Relaxed crystal structures

InSe (P-6m2), relaxed in r2SCAN+rVV10:
{"group": "P-6m2", "cell": {"a": 4.019, "c": 16.836}, "sites": [["In", "2g", 0, 0, 0.0827], ["In", "2h", "1/3", "2/3", 0.4173], ["Se", "2g", 0, 0, 0.342], ["Se", "2i", "2/3", "1/3", 0.158]]}

KIn5S8 (C2/m), relaxed in r2SCAN+rVV10:
{"group": "C2/m", "cell": {"a": 19.003, "b": 3.858, "c": 9.217, "beta": 103.45}, "sites": [["K", "2a", 0, 0, 0], ["In", "2d", 0, 0.5, 0.5], ["In", "4i", 0.1463, 0, 0.4129], ["In", "4i", 0.2114, 0, 0.8387], ["S", "4i", 0.0846, 0, 0.6283], ["S", "4i", 0.2636, 0, 0.3477], ["S", "4i", 0.3361, 0, 0.0208], ["S", "4i", 0.4303, 0, 0.7157]]}

RuIn3 (P42/mnm), relaxed in r2SCAN+rVV10:
{"group": "P4_2/mnm", "cell": {"a": 6.998, "c": 7.251}, "sites": [["Ru", "4f", 0.1555, 0.1555, 0], ["In", "4c", 0, 0.5, 0], ["In", "8j", 0.3448, 0.3448, 0.2631]]}
